Relaxed structures: P4/mmm TiAl(110) on Fm-3m Li2S(111)

5 cells of TiAl(110) on 6 of Li2S(111), with [1-10] along [10-1]; the film is strained by +2.4% and +0.8% in the plane and −1.5% along its normal. The learned potential PET-MAD placed the film on the substrate, for up to three pairs of terminations. DFT then relaxed up to 6 Å on each side of the interface, with the rest of the substrate held and the rest of the film rigid, and the same atoms of each slab alone.

The interface (30 Al, 72 Li, 36 S and 30 Ti atoms), relaxed in r2SCAN+rVV10:
168
Lattice="4.0021 0 0 0 20.7954 0 0 0 43.2" pbc="T T F"
Li 0.004 0.002 6.723
Li 2.005 3.468 6.723
Li 0.004 6.934 6.723
Li 2.005 10.399 6.723
Li 0.004 13.865 6.723
Li 2.005 17.331 6.723
S 2.005 1.157 7.383
S 0.004 4.623 7.383
S 2.005 8.089 7.383
S 0.004 11.555 7.383
S 2.005 15.021 7.383
S 0.004 18.486 7.383
Li 0.004 2.313 8.228
Li 2.005 5.779 8.228
Li 0.004 9.245 8.228
Li 2.005 12.711 8.228
Li 0.004 16.177 8.228
Li 2.005 19.643 8.228
Li 2.002 1.155 9.84
Li 0.001 4.621 9.84
Li 2.002 8.086 9.84
Li 0.001 11.553 9.84
Li 2.002 15.018 9.84
Li 0.001 18.484 9.84
S 0.001 2.311 10.667
S 2.002 5.777 10.667
S 0.001 9.242 10.667
S 2.002 12.708 10.667
S 0.001 16.174 10.667
S 2.002 19.64 10.667
Li 0 0 11.467
Li 2.001 3.466 11.467
Li 0 6.932 11.467
Li 2.001 10.398 11.467
Li 0 13.864 11.467
Li 2.001 17.329 11.467
Li 0 2.311 13.101
Li 2.001 5.777 13.101
Li 0 9.242 13.101
Li 2.001 12.708 13.101
Li 0 16.174 13.101
Li 2.001 19.64 13.101
S 0 0 13.918
S 2.001 3.466 13.918
S 0 6.932 13.918
S 2.001 10.398 13.918
S 0 13.864 13.918
S 2.001 17.329 13.918
Li 2.001 1.155 14.735
Li 0 4.621 14.735
Li 2.001 8.087 14.735
Li 0 11.553 14.735
Li 2.001 15.019 14.735
Li 0 18.485 14.735
Li 0 0 16.369
Li 2.001 3.466 16.369
Li 0 6.932 16.369
Li 2.001 10.398 16.369
Li 0 13.864 16.369
Li 2.001 17.329 16.369
S 2.001 1.155 17.186
S 0 4.621 17.186
S 2.001 8.087 17.186
S 0 11.553 17.186
S 2.001 15.019 17.186
S 0 18.485 17.186
Li 0 2.311 18.003
Li 2.001 5.777 18.003
Li 0 9.242 18.003
Li 2.001 12.708 18.003
Li 0 16.174 18.003
Li 2.001 19.64 18.003
Li 2.001 1.155 19.637
Li 0 4.621 19.637
Li 2.001 8.087 19.637
Li 0 11.553 19.637
Li 2.001 15.019 19.637
Li 0 18.485 19.637
S 0.002 16.165 20.351
S 2.004 19.652 20.447
S 4 2.282 20.48
S 2.003 5.784 20.525
S 3.995 9.242 20.484
S 2.002 12.733 20.459
Li 2.004 17.327 21.109
Li 0.001 13.899 21.225
Li 1.996 3.439 21.296
Li 0.004 6.945 21.344
Li 1.989 10.433 21.276
Li 0.005 20.737 21.309
Li 0.009 16.178 22.698
Li 3.998 2.218 22.937
Li 1.992 12.874 22.887
Li 2.01 19.53 22.912
Li 2.005 5.736 23.02
Li 3.986 9.352 22.951
S 2.009 17.259 23.452
S 1.99 3.353 23.733
S 1.964 10.55 23.696
S 0.017 14.07 23.753
S 0.012 20.549 23.901
S 0.014 6.949 23.951
Li 3.961 11.83 24.308
Li 0.006 18.13 24.344
Li 2.007 1 24.477
Li 0.001 4.589 24.542
Li 2.007 8.21 24.477
Li 2.03 15.155 24.459
Ti 0.067 6.902 26.706
Ti 0.066 14.994 26.695
Al 2.077 17.318 26.684
Ti 0.074 19.638 26.759
Ti 0.087 2.693 26.948
Al 2.08 4.789 26.869
Al 2.088 12.961 26.895
Al 2.091 8.918 27.039
Ti 0.105 10.915 27.014
Al 2.08 0.738 27.114
Al 0.077 17.264 28.577
Al 0.08 4.825 28.745
Ti 2.08 15.215 28.656
Ti 2.079 19.289 28.731
Al 0.079 0.656 28.846
Ti 2.083 6.8 28.811
Al 0.084 8.87 28.823
Al 0.082 13.096 28.755
Ti 2.08 2.832 28.87
Ti 2.083 10.985 28.88
Al 2.08 0.617 30.727
Al 2.081 13.133 30.712
Ti 0.079 15.216 30.691
Al 2.08 17.249 30.67
Ti 0.079 19.289 30.71
Ti 0.079 2.747 30.77
Al 2.081 4.808 30.761
Ti 0.08 6.837 30.774
Al 2.081 8.913 30.752
Ti 0.079 11.026 30.758
Al 0.079 0.625 32.682
Ti 2.081 2.705 32.678
Al 0.079 4.784 32.682
Ti 2.081 6.864 32.678
Al 0.079 8.943 32.682
Ti 2.081 11.024 32.678
Al 0.079 13.102 32.682
Ti 2.081 15.183 32.678
Al 0.079 17.262 32.682
Ti 2.081 19.342 32.678
Al 2.081 0.625 34.649
Ti 0.082 2.704 34.609
Al 2.081 4.784 34.649
Ti 0.082 6.863 34.609
Al 2.081 8.943 34.649
Ti 0.082 11.022 34.609
Al 2.081 13.102 34.649
Ti 0.082 15.181 34.609
Al 2.081 17.261 34.649
Ti 0.082 19.34 34.609
Ti 2.079 2.706 36.539
Ti 2.079 6.865 36.539
Ti 2.079 11.024 36.539
Ti 2.079 15.183 36.539
Ti 2.079 19.342 36.539
Al 0.078 0.623 36.556
Al 0.078 4.782 36.556
Al 0.078 8.942 36.556
Al 0.078 13.101 36.556
Al 0.078 17.26 36.556

The strained slab of P4/mmm TiAl(110) alone (30 Al and 30 Ti atoms), relaxed in r2SCAN+rVV10:
60
Lattice="4.0021 0 0 0 20.7954 0 0 0 23.04" pbc="T T F"
Al 2.076 0.632 6.658
Ti 0.074 2.712 6.681
Al 2.076 4.791 6.658
Ti 0.075 6.871 6.681
Al 2.077 8.95 6.658
Ti 0.075 11.03 6.681
Al 2.077 13.109 6.658
Ti 0.075 15.189 6.681
Al 2.077 17.268 6.658
Ti 0.075 19.348 6.681
Al 0.077 0.632 8.55
Al 0.077 4.791 8.55
Al 0.077 8.95 8.55
Al 0.077 13.11 8.55
Al 0.077 17.269 8.55
Ti 2.079 2.712 8.61
Ti 2.078 6.871 8.611
Ti 2.078 11.03 8.61
Ti 2.078 15.189 8.611
Ti 2.078 19.348 8.611
Al 2.079 0.632 10.534
Ti 0.079 2.712 10.546
Al 2.079 4.792 10.534
Ti 0.078 6.871 10.546
Al 2.079 8.951 10.534
Ti 0.078 11.03 10.546
Al 2.079 13.11 10.534
Ti 0.078 15.189 10.546
Al 2.079 17.269 10.534
Ti 0.078 19.348 10.546
Al 0.078 0.632 12.483
Ti 2.08 2.713 12.479
Al 0.078 4.791 12.483
Ti 2.08 6.872 12.479
Al 0.078 8.95 12.483
Ti 2.08 11.031 12.479
Al 0.078 13.11 12.483
Ti 2.08 15.19 12.479
Al 0.078 17.269 12.483
Ti 2.08 19.349 12.479
Ti 0.08 2.711 14.41
Ti 0.08 6.87 14.41
Ti 0.08 11.029 14.41
Ti 0.08 15.188 14.41
Ti 0.08 19.347 14.41
Al 2.08 0.632 14.45
Al 2.08 4.791 14.45
Al 2.08 8.95 14.45
Al 2.08 13.109 14.45
Al 2.08 17.268 14.45
Ti 2.077 2.713 16.341
Ti 2.077 6.872 16.341
Ti 2.077 11.031 16.341
Ti 2.077 15.19 16.341
Ti 2.077 19.349 16.341
Al 0.077 0.63 16.357
Al 0.077 4.79 16.357
Al 0.077 8.949 16.357
Al 0.077 13.108 16.357
Al 0.077 17.267 16.357
